Relaxed structures from a DFT study of Mo on In's site in InAl7N8 (Cm)

They can include metastable forms and reference structures, such as a clean host or a free molecule. Learned potentials proposed many of the starting structures, and made any amorphous part.

A periodic cell (Al28In3MoN32, charge +2, atomic moments summing to 0.9 μB), relaxed in r2SCAN:
64
Lattice="-5.0701 6.3149 5.4776 5.0701 6.3149 -5.4776 -5.1002 6.3149 -5.4806" pbc="T T T"
Al -0.003 11.05 -8.175
N -0.716 9.492 -7.464
Al -2.602 9.481 -7.317
Al -2.513 12.63 -7.306
N -0.586 12.63 -7.301
Al -2.602 15.778 -7.317
N -3.179 6.315 -5.452
Al -0.038 6.315 -5.453
Mo 5.038 6.315 -5.455
Al -5.072 9.514 -5.492
N -3.145 9.482 -5.461
In -0.003 9.481 -5.489
N 2.127 9.459 -5.464
In -5.081 12.63 -5.486
N -2.967 12.63 -5.479
Al -5.072 15.745 -5.492
N -3.145 15.777 -5.46
N 1.93 6.315 -5.449
N -5.676 7.911 -4.57
N -5.676 17.348 -4.57
N -0.693 7.777 -4.49
Al -2.56 7.928 -4.502
Al 2.503 7.889 -4.528
N -5.738 10.92 -4.471
Al -2.534 11.066 -4.522
Al -2.534 14.193 -4.521
N -5.738 14.34 -4.471
N -0.653 11.174 -4.439
N -3.181 4.714 -2.709
Al -0.016 4.764 -2.742
N 1.915 4.756 -2.733
Al -5.073 7.895 -2.697
N -3.18 7.916 -2.709
Al -0.016 7.865 -2.742
N 1.915 7.873 -2.732
Al -5.095 11.03 -2.727
N -3.17 11.042 -2.708
Al 0.019 11.037 -2.72
Al -5.095 14.229 -2.727
N -3.17 14.217 -2.708
N -0.705 6.315 -1.966
N -5.786 9.453 -1.986
Al -7.601 12.63 -1.853
Al -2.49 3.151 -1.823
N -0.567 3.165 -1.828
Al -2.587 6.315 -1.821
Al -2.49 9.478 -1.823
N -0.567 9.465 -1.828
N -5.684 12.63 -1.812
Al -2.642 12.63 -1.821
N -0.678 12.63 -1.802
Al -5.082 6.315 0.048
N -3.134 6.315 0.028
In -5.073 9.463 -0.011
N -2.943 9.486 0.014
Al -2.518 4.733 0.951
N -5.723 7.77 1.038
Al -2.518 7.897 0.951
Al -7.63 11.017 0.976
Al -2.567 11.056 0.95
N -5.764 11.167 0.987
N -3.157 4.751 2.769
Al -5.051 7.907 2.758
N -3.157 7.879 2.769

A periodic cell (Al56In7MoN64, charge +3), relaxed in r2SCAN:
128
Lattice="-10.1702 -6.3149 -0.003 10.1702 -6.3149 0.003 0.0301 -6.3149 10.9582" pbc="T T T"
In -5.079 -9.457 -0.002
N -2.946 -9.484 0.016
N 1.92 -9.472 0.023
N -8.334 -6.314 0.005
Al -5.098 -6.315 0.031
N -3.158 -6.315 0.029
In 0.012 -6.316 0.001
N 2.125 -6.315 0.007
Al 5.022 -6.315 0.035
N 7.014 -6.315 0.03
Mo 10.132 -6.315 0.015
In -5.079 -3.174 -0.002
N 1.92 -3.158 0.023
N -2.946 -3.146 0.016
N -0.6 -11.103 0.918
N -0.6 -1.527 0.919
Al -2.63 -11.059 0.958
Al 2.527 -10.986 0.996
Al -7.643 -7.959 0.993
N -0.655 -8.031 1.013
Al -2.536 -7.892 0.963
Al 2.557 -7.88 0.967
Al 7.54 -7.886 0.961
N -5.795 -7.76 0.998
N 4.438 -7.791 1.016
N -5.795 -4.869 0.997
N 4.438 -4.839 1.016
Al -2.536 -4.737 0.963
Al 2.556 -4.75 0.967
N -0.654 -4.599 1.012
Al 0.007 -14.211 2.824
N -3.168 -11.072 2.758
Al 5.062 -11.073 2.756
Al 0.007 -11.049 2.824
N 1.89 -11.035 2.768
N -8.28 -7.91 2.765
Al -5.108 -7.871 2.754
N -3.192 -7.876 2.753
Al -0.003 -7.908 2.758
N 1.907 -7.912 2.763
Al 5.067 -7.877 2.767
N 7.002 -7.872 2.761
N -3.192 -4.753 2.753
Al 5.067 -4.753 2.767
Al -0.002 -4.722 2.758
N 1.907 -4.718 2.764
N -0.72 -9.484 3.492
N -5.804 -6.315 3.519
N 4.377 -6.315 3.526
N -0.72 -3.146 3.492
Al -2.51 -12.629 3.67
N -0.585 -12.63 3.663
Al 2.495 -12.63 3.671
Al -7.577 -9.486 3.665
N -5.661 -9.469 3.66
Al -2.615 -9.464 3.652
Al 2.593 -9.459 3.668
N 4.509 -9.475 3.663
Al 7.555 -9.48 3.655
Al -2.506 -6.314 3.65
N -0.579 -6.314 3.663
Al 2.488 -6.315 3.658
N -2.96 -12.63 5.488
Al -0.014 -12.63 5.535
N 1.932 -12.63 5.505
N -8.058 -9.471 5.483
Al -5.096 -9.47 5.516
N -3.141 -9.47 5.504
In 0.002 -9.465 5.473
N 2.112 -9.474 5.486
Al 5.074 -9.474 5.519
N 7.029 -9.474 5.507
In -5.069 -6.315 5.474
N -2.956 -6.315 5.481
Al -0.008 -6.314 5.515
N 1.937 -6.315 5.509
In 5.098 -6.315 5.484
In 0.002 -3.165 5.473
Al -2.533 -14.206 6.436
Al 2.559 -14.209 6.433
Al -2.534 -11.053 6.436
Al 2.56 -11.051 6.433
Al 7.635 -11.056 6.431
Al -7.605 -11.046 6.414
Al -2.535 -7.888 6.428
Al 2.565 -7.899 6.417
N -0.652 -14.103 6.492
N -0.653 -11.157 6.492
N -5.735 -10.937 6.495
N 4.439 -10.938 6.495
N -5.732 -8.007 6.493
N 4.435 -8.008 6.499
N -0.651 -7.764 6.524
N -0.652 -4.866 6.524
Al 0.038 -17.315 8.22
N -3.172 -14.223 8.25
Al 0.011 -14.175 8.225
N 1.923 -14.191 8.245
N -8.249 -11.062 8.244
Al 0.011 -11.086 8.224
N 1.922 -11.069 8.245
Al -5.085 -11.031 8.234
N -3.172 -11.037 8.25
Al 5.089 -11.032 8.231
Al -5.082 -7.913 8.228
Al 0.038 -7.945 8.219
N 1.921 -7.882 8.247
Al 5.085 -7.913 8.237
N 7.026 -11.039 8.254
N -3.144 -7.906 8.251
N -0.693 -12.63 9.01
N -5.769 -9.47 9.007
N 4.401 -9.475 9.01
Al -2.487 -15.776 9.129
N -0.561 -15.783 9.143
Al 2.524 -15.771 9.124
Al -7.573 -12.63 9.053
Al -2.58 -12.63 9.131
Al 2.612 -12.63 9.128
N 4.542 -12.63 9.143
Al 7.493 -12.63 9.143
Al -2.487 -9.483 9.129
N -0.561 -9.476 9.142
Al 2.524 -9.489 9.124
N -5.686 -12.629 9.164
N -0.614 -6.314 9.203
Al 0.034 -15.735 10.942
Al 0.034 -9.524 10.941

A periodic cell (Al56In7MoN64, charge +1, atomic moments summing to 1.8 μB), relaxed in r2SCAN:
128
Lattice="-10.1702 -6.3149 -0.003 10.1702 -6.3149 0.003 0.0301 -6.3149 10.9582" pbc="T T T"
In -5.082 -9.459 0.002
N -2.959 -9.475 0.012
Al -0.004 -9.455 0.02
N 1.929 -9.468 0.026
N -8.228 -6.315 0.012
Al -5.107 -6.315 0.035
N -3.159 -6.315 0.029
In 0.013 -6.315 0.001
N 2.125 -6.315 0.009
Al 5.066 -6.315 0.037
N 7.052 -6.315 0.028
In -5.082 -3.171 0.003
N -2.959 -3.154 0.013
Al -0.005 -3.175 0.019
N 1.929 -3.162 0.025
Al -2.556 -11.044 0.961
N -0.624 -11.004 0.976
Al 2.51 -11.049 0.96
N -0.656 -8.017 1.013
Al -7.66 -7.896 0.957
Al -2.534 -7.892 0.958
Al 2.559 -7.888 0.96
Al 7.614 -7.9 0.965
N -5.781 -7.766 1.005
N 4.442 -7.782 1.013
N -5.782 -4.864 1.005
N 4.441 -4.847 1.013
Al -2.534 -4.738 0.958
Al 2.559 -4.742 0.96
N -0.656 -4.612 1.012
N -0.624 -1.625 0.976
Al 0.004 -14.218 2.778
N -3.167 -11.069 2.761
Al 5.064 -11.073 2.753
Al 0.004 -11.041 2.778
N 1.903 -11.031 2.771
N -8.267 -7.913 2.767
Al -5.107 -7.872 2.75
N -3.188 -7.875 2.756
Al -0.002 -7.91 2.754
N 1.912 -7.91 2.764
Al 5.081 -7.876 2.759
N 7.003 -7.875 2.764
N -3.188 -4.755 2.756
Al 5.08 -4.753 2.759
Al -0.002 -4.72 2.753
N 1.912 -4.72 2.764
N -0.711 -9.478 3.507
N -5.799 -6.315 3.523
N 4.385 -6.315 3.524
N -0.711 -3.152 3.506
Al -2.496 -6.315 3.648
Al -2.492 -12.63 3.66
N -0.571 -12.629 3.666
Al 2.489 -12.63 3.66
Al -7.573 -9.477 3.655
N -5.653 -9.473 3.661
Al -2.602 -9.467 3.651
Al 2.598 -9.467 3.658
N 4.517 -9.472 3.664
Al 7.568 -9.478 3.654
N -0.571 -6.314 3.662
Al 2.495 -6.315 3.655
In -5.062 -12.63 5.479
N -2.95 -12.63 5.486
Al -0.006 -12.63 5.525
N 1.944 -12.63 5.508
N -8.041 -9.473 5.483
Al -5.091 -9.472 5.515
N -3.137 -9.471 5.503
In 0.017 -9.47 5.474
N 2.129 -9.472 5.486
Al 5.079 -9.473 5.518
N 7.033 -9.474 5.506
In -5.063 -6.315 5.474
N -2.951 -6.315 5.481
Al -0.006 -6.315 5.514
N 1.944 -6.315 5.506
In 0.017 -3.16 5.474
Al -2.526 -14.207 6.437
Al 2.566 -14.21 6.436
Al -2.526 -11.052 6.437
Al 7.646 -11.054 6.432
Al -7.603 -11.049 6.428
Al 2.566 -11.049 6.436
Al -2.524 -7.891 6.429
Al 2.567 -7.895 6.431
N -0.645 -14.099 6.496
N -0.645 -11.161 6.496
N -5.728 -10.938 6.495
N 4.445 -10.938 6.497
N -5.725 -8.007 6.494
N 4.442 -8.007 6.498
N -0.644 -7.774 6.505
N -0.644 -4.856 6.505
Al 0.024 -17.358 8.23
N -3.168 -14.224 8.248
Al 0.014 -14.184 8.234
N 1.928 -14.191 8.245
N -8.247 -11.065 8.241
Al 0.013 -11.076 8.234
N 1.928 -11.069 8.245
Al -5.086 -11.035 8.239
N -3.167 -11.036 8.248
Al 5.097 -11.032 8.236
N 7.02 -11.035 8.247
Al -5.074 -7.912 8.234
N -3.15 -7.909 8.244
Al 0.024 -7.901 8.229
N 1.923 -7.88 8.244
Al 5.084 -7.909 8.242
N -0.692 -12.63 9.007
N -5.771 -9.47 9.006
N 4.399 -9.475 9.008
Al -2.48 -15.782 9.134
N -0.555 -15.786 9.145
Al 2.514 -15.782 9.131
Al -7.596 -12.63 9.133
Al -2.58 -12.63 9.135
Al 2.616 -12.63 9.134
N 4.544 -12.629 9.148
Al 7.567 -12.63 9.126
Al -2.48 -9.477 9.134
N -0.555 -9.473 9.144
Al 2.514 -9.478 9.13
N -0.659 -6.315 9.076
N -5.674 -12.63 9.158
Mo 10.106 -12.63 10.954

A periodic cell (Al56In7MoN64, charge -1, atomic moments summing to 3 μB), relaxed in r2SCAN:
128
Lattice="-10.1702 -6.3149 -0.003 10.1702 -6.3149 0.003 0.0301 -6.3149 10.9582" pbc="T T T"
Al -0.01 -9.562 0.017
In -5.077 -9.471 0
N -2.964 -9.484 0.009
N 1.949 -9.465 0.028
N -8.054 -6.313 0.023
Al -5.119 -6.314 0.032
N -3.153 -6.315 0.03
In -0.001 -6.316 0.007
N 2.115 -6.314 0.006
Al 5.063 -6.314 0.038
N 7.012 -6.314 0.022
In -5.076 -3.156 -0.001
N 1.946 -3.162 0.028
N -2.964 -3.146 0.009
Al -0.013 -3.07 0.019
Al -7.644 -7.887 0.95
Al -2.519 -7.906 0.95
Al -2.516 -11.064 0.964
Al 2.53 -11.055 0.953
N -0.658 -10.991 1.045
N -0.641 -8.038 0.998
Al 2.547 -7.892 0.952
Al 7.658 -7.879 0.964
N -5.748 -7.78 1.014
N 4.428 -7.777 1.017
N 4.427 -4.85 1.017
N -5.747 -4.847 1.014
Al -2.519 -4.724 0.95
Al 2.546 -4.736 0.952
N -0.641 -4.594 0.999
N -0.657 -1.636 1.035
Al -5.089 -7.875 2.75
Al -0.004 -7.925 2.746
Al -5.088 -4.753 2.75
Al -0.004 -4.706 2.746
N -3.182 -11.071 2.771
Al -0.006 -11.052 2.757
N 1.914 -11.031 2.774
N -8.257 -7.912 2.77
N -3.169 -7.877 2.761
N 1.913 -7.913 2.763
Al 5.079 -7.873 2.757
N 6.99 -7.873 2.773
Al 10.163 -7.891 2.753
N -3.169 -4.753 2.761
Al 5.077 -4.754 2.758
N 1.913 -4.716 2.763
N -0.7 -9.478 3.53
N -5.782 -6.314 3.525
N 4.375 -6.314 3.523
N -0.699 -3.151 3.527
Al -2.477 -6.315 3.65
Al 2.485 -6.315 3.65
Al -2.483 -12.63 3.655
N -0.568 -12.629 3.691
Al 2.494 -12.629 3.65
Al -7.576 -9.468 3.65
N -5.652 -9.47 3.661
Al -2.586 -9.475 3.651
Al 2.596 -9.474 3.653
N 4.52 -9.473 3.664
Al 7.585 -9.469 3.653
N -0.558 -6.315 3.659
In -5.06 -12.63 5.471
N -2.951 -12.629 5.486
Al -0.006 -12.63 5.522
N 1.948 -12.629 5.506
In -10.146 -9.475 5.48
N -8.033 -9.47 5.479
Al -5.087 -9.471 5.511
N -3.135 -9.47 5.505
In 0.026 -9.473 5.483
N 2.139 -9.475 5.482
Al 5.084 -9.472 5.514
N 7.036 -9.474 5.508
In -5.049 -6.315 5.479
N -2.937 -6.315 5.485
Al -0.002 -6.315 5.534
N 1.952 -6.315 5.499
Al -2.519 -14.206 6.437
Al 2.563 -14.21 6.433
Al -2.52 -11.053 6.437
Al 7.669 -11.052 6.445
Al -7.6 -11.048 6.425
Al 2.564 -11.049 6.433
Al -2.501 -7.893 6.441
Al 2.57 -7.896 6.428
N -0.641 -14.094 6.497
N -0.642 -11.166 6.497
N -5.72 -10.936 6.485
N 4.442 -10.938 6.49
N -5.73 -8.006 6.487
N 4.45 -8.007 6.488
N -0.625 -7.79 6.508
N -0.625 -4.841 6.511
N -3.17 -14.224 8.242
Al 0.003 -14.188 8.24
N 1.925 -14.191 8.242
N -8.222 -11.058 8.217
Al 0.004 -11.072 8.241
N 1.925 -11.069 8.241
Al -5.088 -11.039 8.234
N -3.17 -11.036 8.242
Al 5.086 -11.027 8.233
N 6.99 -11.025 8.237
Al -5.085 -7.917 8.23
N -3.182 -7.921 8.233
N 1.947 -7.886 8.22
Al 5.083 -7.905 8.237
Al 0.025 -17.388 8.297
Al 0.025 -7.875 8.29
N -0.772 -6.322 8.921
N -0.696 -12.63 9.005
N -5.776 -9.473 9.001
N 4.394 -9.471 9.004
Al -2.478 -15.786 9.131
N -0.573 -15.761 9.129
Al 2.505 -15.794 9.134
Al -7.604 -12.629 9.146
N -5.655 -12.629 9.141
Al -2.585 -12.63 9.133
Al 2.604 -12.629 9.135
N 4.527 -12.629 9.14
Al 7.549 -12.632 9.118
Al -2.479 -9.473 9.132
N -0.571 -9.497 9.13
Al 2.505 -9.466 9.134
Mo 0.068 -6.298 10.776

A periodic cell (Al56In7MoN64, atomic moments summing to 2.4 μB), relaxed in r2SCAN:
128
Lattice="-10.1702 -6.3149 -0.003 10.1702 -6.3149 0.003 0.0301 -6.3149 10.9582" pbc="T T T"
In -5.067 -9.476 0.004
N -2.951 -9.481 0.012
Al -0.02 -9.497 0.04
N 1.933 -9.471 0.028
N -8.123 -6.31 0.015
Al -5.103 -6.317 0.037
N -3.15 -6.313 0.031
In 0.007 -6.306 0.005
N 2.123 -6.319 0.008
Al 5.062 -6.318 0.04
N 7.02 -6.319 0.028
In -5.084 -3.17 0.002
N -2.968 -3.151 0.013
N 1.954 -3.174 0.03
Al 0.003 -3.101 0.001
Al -7.633 -7.907 0.947
Al -2.497 -11.064 0.952
N -0.614 -11.007 0.981
Al 2.518 -11.046 0.965
N -0.647 -8.013 1.013
Al -2.524 -7.899 0.958
Al 2.55 -7.893 0.957
Al 7.606 -7.889 0.972
N -5.753 -7.779 1.01
N 4.432 -7.785 1.018
N -5.766 -4.862 1.011
N 4.437 -4.854 1.02
Al -2.519 -4.727 0.954
Al 2.558 -4.746 0.96
N -0.641 -4.59 1.001
N -0.672 -1.643 1.032
Al -0.004 -11.045 2.742
Al -0.002 -4.712 2.747
Al -0.006 -14.212 2.782
N -3.163 -11.073 2.76
N 1.911 -11.034 2.774
N -8.264 -7.916 2.762
Al -5.092 -7.878 2.753
N -3.175 -7.879 2.762
Al -0.002 -7.915 2.757
N 1.914 -7.914 2.766
Al 5.073 -7.878 2.764
N 6.988 -7.876 2.776
Al -5.098 -4.759 2.752
N -3.178 -4.756 2.76
Al 5.09 -4.758 2.759
N 1.913 -4.721 2.767
N -0.699 -9.479 3.522
N -5.79 -6.32 3.524
N 4.381 -6.315 3.528
N -0.709 -3.153 3.519
Al -2.486 -12.63 3.659
N -0.568 -12.628 3.679
Al 2.492 -12.632 3.655
Al -7.57 -9.478 3.652
N -5.648 -9.475 3.664
Al -2.587 -9.475 3.652
Al 2.593 -9.475 3.66
N 4.515 -9.477 3.667
Al 7.571 -9.476 3.656
Al -2.485 -6.318 3.651
N -0.564 -6.313 3.665
Al 2.491 -6.316 3.655
In -5.06 -12.63 5.478
N -2.949 -12.632 5.488
Al -0.003 -12.629 5.522
N 1.949 -12.634 5.507
In -10.149 -9.474 5.474
N -8.036 -9.476 5.484
Al -5.085 -9.475 5.517
N -3.132 -9.471 5.508
In 0.019 -9.465 5.487
N 2.134 -9.476 5.487
Al 5.081 -9.476 5.518
N 7.033 -9.476 5.508
In -5.056 -6.319 5.476
N -2.944 -6.319 5.485
Al -0.003 -6.322 5.528
N 1.949 -6.317 5.506
Al -2.52 -14.209 6.437
Al 2.567 -14.213 6.436
Al -7.604 -11.054 6.433
Al -2.518 -11.055 6.438
Al 2.565 -11.052 6.436
Al 7.65 -11.055 6.436
Al -2.505 -7.892 6.444
Al 2.571 -7.901 6.43
N -0.64 -14.098 6.497
N -0.641 -11.167 6.495
N -5.728 -10.94 6.496
N 4.445 -10.942 6.495
N -5.724 -8.01 6.494
N 4.45 -8.009 6.494
N -0.627 -7.778 6.531
N -0.641 -4.851 6.501
Al 0.008 -17.356 8.238
N -3.162 -14.227 8.246
Al 0.013 -14.188 8.24
N 1.93 -14.195 8.244
N -8.25 -11.074 8.244
Al 0.008 -11.078 8.235
N 1.928 -11.072 8.245
Al -5.082 -11.038 8.239
N -3.169 -11.04 8.245
Al 5.093 -11.033 8.237
N 7.007 -11.03 8.242
Al -5.076 -7.916 8.236
N -3.16 -7.91 8.247
N 1.949 -7.888 8.231
Al 5.091 -7.913 8.241
Al 0.034 -7.882 8.304
N -0.691 -12.635 9.007
N -5.777 -9.475 9.004
N 4.404 -9.476 9.01
N -0.706 -6.282 9.03
Al -2.474 -15.786 9.136
N -0.554 -15.777 9.143
Al 2.506 -15.79 9.137
Al -7.578 -12.647 9.131
Al -2.578 -12.632 9.135
Al 2.611 -12.633 9.136
N 4.535 -12.632 9.146
Al 7.564 -12.621 9.135
Al -2.48 -9.48 9.133
N -0.575 -9.503 9.129
Al 2.518 -9.477 9.134
N -5.655 -12.632 9.152
Mo 0.058 -6.472 10.863

A periodic cell (Al56In7MoN64, charge +2, atomic moments summing to 0.9 μB), relaxed in r2SCAN:
128
Lattice="-10.1702 -6.3149 -0.003 10.1702 -6.3149 0.003 0.0301 -6.3149 10.9582" pbc="T T T"
In -5.081 -9.459 0
N -2.954 -9.48 0.011
N 1.93 -9.47 0.024
N -8.28 -6.317 0.026
Al -5.102 -6.315 0.035
N -3.157 -6.315 0.024
N 2.128 -6.316 0.006
Al 5.043 -6.316 0.038
N 7.03 -6.316 0.034
Mo 10.107 -6.318 0.027
In -5.081 -3.172 0
N 1.93 -3.162 0.024
N -2.952 -3.15 0.012
N -0.6 -11.035 0.917
N -0.593 -1.597 0.923
Al -2.591 -11.053 0.956
Al 2.519 -11.021 0.985
N -0.654 -8.019 1.011
Al -7.651 -7.927 0.982
Al -2.534 -7.894 0.958
Al 2.559 -7.885 0.963
Al 7.581 -7.892 0.96
N -5.788 -7.766 1.002
N 4.44 -7.787 1.017
N -5.787 -4.865 1.001
N 4.44 -4.844 1.017
Al -2.534 -4.736 0.958
Al 2.559 -4.746 0.963
N -0.653 -4.612 1.011
Al 0 -14.219 2.797
N -3.168 -11.07 2.755
Al 5.063 -11.074 2.755
Al -0.001 -11.041 2.792
N 1.892 -11.031 2.771
N -8.278 -7.915 2.769
Al -5.107 -7.871 2.753
N -3.189 -7.876 2.753
Al -0.001 -7.908 2.755
N 1.91 -7.911 2.762
Al 5.073 -7.876 2.765
N 7.004 -7.874 2.758
N -3.189 -4.754 2.753
Al 5.073 -4.754 2.765
Al 0 -4.723 2.756
N 1.911 -4.72 2.763
N -0.718 -9.479 3.497
N -5.806 -6.315 3.52
N 4.378 -6.316 3.525
N -0.718 -3.152 3.498
N -0.582 -12.629 3.648
Al -2.505 -12.629 3.661
Al 2.486 -12.63 3.666
Al -7.58 -9.484 3.664
N -5.661 -9.471 3.659
Al -2.611 -9.466 3.651
Al 2.59 -9.462 3.666
N 4.509 -9.474 3.661
Al 7.56 -9.478 3.654
Al -2.507 -6.315 3.653
N -0.58 -6.315 3.662
Al 2.488 -6.316 3.657
N -2.96 -12.63 5.484
Al -0.014 -12.629 5.519
N 1.933 -12.63 5.506
N -8.052 -9.474 5.487
Al -5.096 -9.471 5.514
N -3.141 -9.471 5.504
In 0.006 -9.463 5.471
N 2.118 -9.471 5.489
Al 5.074 -9.473 5.517
N 7.029 -9.473 5.507
In -5.07 -6.315 5.473
N -2.957 -6.314 5.484
Al -0.007 -6.314 5.516
N 1.94 -6.315 5.509
In 5.1 -6.315 5.483
In 0.007 -3.166 5.472
Al -2.529 -14.206 6.434
Al 2.561 -14.209 6.434
Al -2.529 -11.054 6.434
Al 2.561 -11.05 6.433
Al 7.64 -11.054 6.435
Al -7.609 -11.05 6.427
Al -2.531 -7.89 6.432
Al 2.561 -7.895 6.429
N -0.648 -14.099 6.485
N -0.649 -11.158 6.486
N -5.734 -10.937 6.495
N 4.44 -10.937 6.495
N -5.73 -8.007 6.492
N 4.435 -8.007 6.499
N -0.649 -7.767 6.516
N -0.648 -4.861 6.517
Al 0.027 -17.345 8.233
N -3.173 -14.224 8.246
Al 0.01 -14.183 8.223
N 1.923 -14.188 8.244
Al 0.009 -11.076 8.222
N 1.922 -11.071 8.243
Al -5.09 -11.036 8.237
N -3.173 -11.035 8.247
Al 5.089 -11.032 8.233
Al -5.081 -7.912 8.23
N -3.154 -7.907 8.248
Al 0.025 -7.91 8.233
Al 5.081 -7.909 8.24
N -8.25 -11.065 8.25
N 7.016 -11.038 8.251
N 1.918 -7.88 8.252
N -0.69 -12.629 9.002
N -5.771 -9.471 9.005
N 4.398 -9.474 9.008
Al -2.482 -15.781 9.127
N -0.558 -15.782 9.139
Al 2.517 -15.774 9.128
Al -7.592 -12.631 9.106
Al -2.579 -12.63 9.126
Al 2.616 -12.63 9.129
N 4.543 -12.63 9.148
Al 7.535 -12.63 9.139
Al -2.482 -9.479 9.127
N -0.558 -9.475 9.138
Al 2.516 -9.485 9.127
N -5.683 -12.63 9.166
N -0.664 -6.309 9.156
Al 0.035 -15.745 10.952
In 0.045 -12.631 10.954
Al 0.035 -9.516 10.95

A periodic cell (Al28In3MoN32, charge +3), relaxed in HSE06:
64
Lattice="-5.0701 6.3149 5.4776 5.0701 6.3149 -5.4776 -5.1002 6.3149 -5.4806" pbc="T T T"
Al 0 11.059 -8.142
N -0.719 9.498 -7.459
Al -2.606 9.487 -7.319
Al -2.524 12.63 -7.3
N -0.595 12.63 -7.286
Al -2.606 15.772 -7.319
N -3.256 6.315 -5.472
Al -0.061 6.315 -5.454
N 1.902 6.315 -5.452
Mo 5.057 6.315 -5.463
Al -5.079 9.525 -5.5
N -3.161 9.484 -5.46
In -0.012 9.482 -5.486
N 2.114 9.451 -5.462
In -5.091 12.63 -5.477
N -2.985 12.63 -5.477
Al -5.078 15.735 -5.499
N -3.161 15.776 -5.46
N -5.676 7.834 -4.577
N -5.676 17.426 -4.577
N -0.711 7.78 -4.494
Al 2.46 7.88 -4.531
Al -2.566 7.964 -4.489
N -5.743 10.912 -4.469
Al -2.543 11.074 -4.519
Al -2.543 14.185 -4.519
N -5.743 14.347 -4.469
N -0.659 11.171 -4.432
N -3.186 4.715 -2.709
Al -0.027 4.772 -2.74
N 1.908 4.758 -2.735
Al -5.071 7.885 -2.664
N -3.186 7.915 -2.709
Al -0.027 7.858 -2.74
N 1.908 7.872 -2.735
Al -5.1 11.024 -2.725
N -3.168 11.048 -2.702
Al 0.024 11.001 -2.73
Al -5.1 14.236 -2.725
N -3.168 14.211 -2.702
N -0.708 6.315 -1.954
N -5.789 9.446 -1.982
Al -7.596 12.63 -1.908
Al -2.499 3.148 -1.817
N -0.577 3.168 -1.822
Al -2.588 6.315 -1.815
Al -2.499 9.482 -1.817
N -0.576 9.462 -1.822
N -5.699 12.63 -1.813
Al -2.682 12.63 -1.809
N -0.624 12.63 -1.735
N -3.137 6.315 0.032
In -5.082 9.462 -0.009
N -2.956 9.493 0.016
Al -5.085 6.315 0.06
Al -2.524 4.728 0.944
Al -2.524 7.902 0.944
Al -2.61 11.065 0.947
N -5.729 7.774 1.046
Al -7.636 10.98 0.989
N -5.781 11.165 0.984
Al -5.046 7.944 2.748
N -3.161 4.745 2.766
N -3.161 7.884 2.766

A periodic cell (Al28In3MoN32, charge +2, net moment 1 μB), relaxed in HSE06:
64
Lattice="-5.0701 6.3149 5.4776 5.0701 6.3149 -5.4776 -5.1002 6.3149 -5.4806" pbc="T T T"
Al -0.004 11.048 -8.172
N -0.716 9.49 -7.459
Al -2.604 9.481 -7.317
Al -2.516 12.63 -7.305
N -0.588 12.63 -7.304
Al -2.604 15.778 -7.317
N -3.196 6.315 -5.456
Mo 5.043 6.315 -5.454
Al -5.075 9.516 -5.492
N -3.148 9.48 -5.461
In -0.003 9.481 -5.488
N 2.121 9.46 -5.464
In -5.082 12.63 -5.485
N -2.974 12.63 -5.478
Al -5.075 15.744 -5.492
N -3.148 15.779 -5.461
Al -0.031 6.315 -5.45
N 1.94 6.315 -5.447
N -5.666 7.894 -4.578
N -5.666 17.365 -4.578
N -0.692 7.779 -4.494
Al -2.56 7.928 -4.503
Al 2.504 7.892 -4.53
N -5.738 10.923 -4.471
Al -2.537 11.065 -4.522
Al -2.537 14.194 -4.522
N -5.738 14.336 -4.472
N -0.654 11.171 -4.443
N -3.18 4.715 -2.711
Al -0.016 4.765 -2.744
N 1.918 4.756 -2.735
Al -5.074 7.897 -2.694
N -3.181 7.914 -2.71
Al -0.016 7.865 -2.744
N 1.917 7.874 -2.735
Al -5.094 11.032 -2.726
N -3.168 11.045 -2.707
Al 0.016 11.034 -2.723
Al -5.094 14.228 -2.726
N -3.168 14.215 -2.707
N -0.701 6.315 -1.962
N -5.786 9.455 -1.981
Al -7.6 12.63 -1.855
Al -2.492 3.151 -1.823
N -0.568 3.165 -1.828
Al -2.586 6.315 -1.82
Al -2.492 9.478 -1.823
N -0.568 9.464 -1.828
N -5.685 12.63 -1.806
Al -2.636 12.63 -1.819
N -0.663 12.63 -1.782
Al -5.084 6.315 0.047
N -3.136 6.315 0.028
In -5.073 9.463 -0.01
N -2.949 9.484 0.013
Al -2.566 11.053 0.948
Al -2.52 4.734 0.951
N -5.724 7.773 1.035
Al -2.52 7.896 0.951
Al -7.63 11.017 0.975
N -5.762 11.165 0.984
N -3.159 4.752 2.77
Al -5.054 7.91 2.755
N -3.159 7.878 2.77

A periodic cell (Al28In3MoN32, charge +1, net moment 2 μB), relaxed in HSE06:
64
Lattice="-5.0701 6.3149 5.4776 5.0701 6.3149 -5.4776 -5.1002 6.3149 -5.4806" pbc="T T T"
Al -0.014 11.04 -8.185
N -0.727 9.483 -7.447
Al -2.617 9.477 -7.31
Al -2.519 12.631 -7.305
N -0.592 12.629 -7.298
Al -2.617 15.781 -7.31
N -3.147 6.315 -5.465
Al -5.096 9.491 -5.463
N -3.161 9.478 -5.456
In -0.008 9.473 -5.484
N 2.108 9.468 -5.466
In -5.087 12.63 -5.482
N -2.98 12.629 -5.475
Al -5.096 15.768 -5.463
N -3.161 15.782 -5.455
Al -0.027 6.315 -5.442
N 1.957 6.314 -5.45
Al -0.027 12.63 -5.436
N -0.691 7.779 -4.484
N -5.705 7.931 -4.516
Al -2.576 7.897 -4.524
Al 2.526 7.902 -4.522
N -5.747 10.931 -4.467
Al -2.546 11.057 -4.523
N -0.664 11.165 -4.456
Al -2.546 14.202 -4.524
N -5.748 14.328 -4.468
N -5.706 17.328 -4.516
N -3.182 4.716 -2.71
Al -0.024 4.76 -2.735
N 1.904 4.755 -2.724
Al -5.084 7.904 -2.707
N -3.182 7.912 -2.71
Al -0.024 7.87 -2.735
N 1.903 7.875 -2.726
Al -5.105 11.034 -2.721
N -3.179 11.042 -2.709
Al 0.003 11.046 -2.727
Al -5.106 14.225 -2.721
N -3.18 14.219 -2.71
N -0.71 6.315 -1.956
N -5.797 9.462 -1.969
N -0.67 12.629 -1.869
Al -2.499 3.155 -1.823
N -0.575 3.16 -1.818
Al -2.597 6.314 -1.822
Al -2.499 9.474 -1.825
N -0.576 9.47 -1.818
Al -7.614 12.63 -1.825
N -5.686 12.63 -1.802
Al -2.618 12.631 -1.831
N -3.146 6.315 0.028
In -5.079 9.471 -0.007
N -2.962 9.477 0.01
Mo -0.082 12.63 -0.004
Al -2.529 4.736 0.954
N -5.734 7.78 1.022
Al -2.529 7.894 0.954
Al -7.646 11.048 0.954
Al -2.544 11.042 0.957
N -5.761 11.166 0.994
N -3.165 4.75 2.767
Al -5.067 7.899 2.75
N -3.166 7.879 2.767
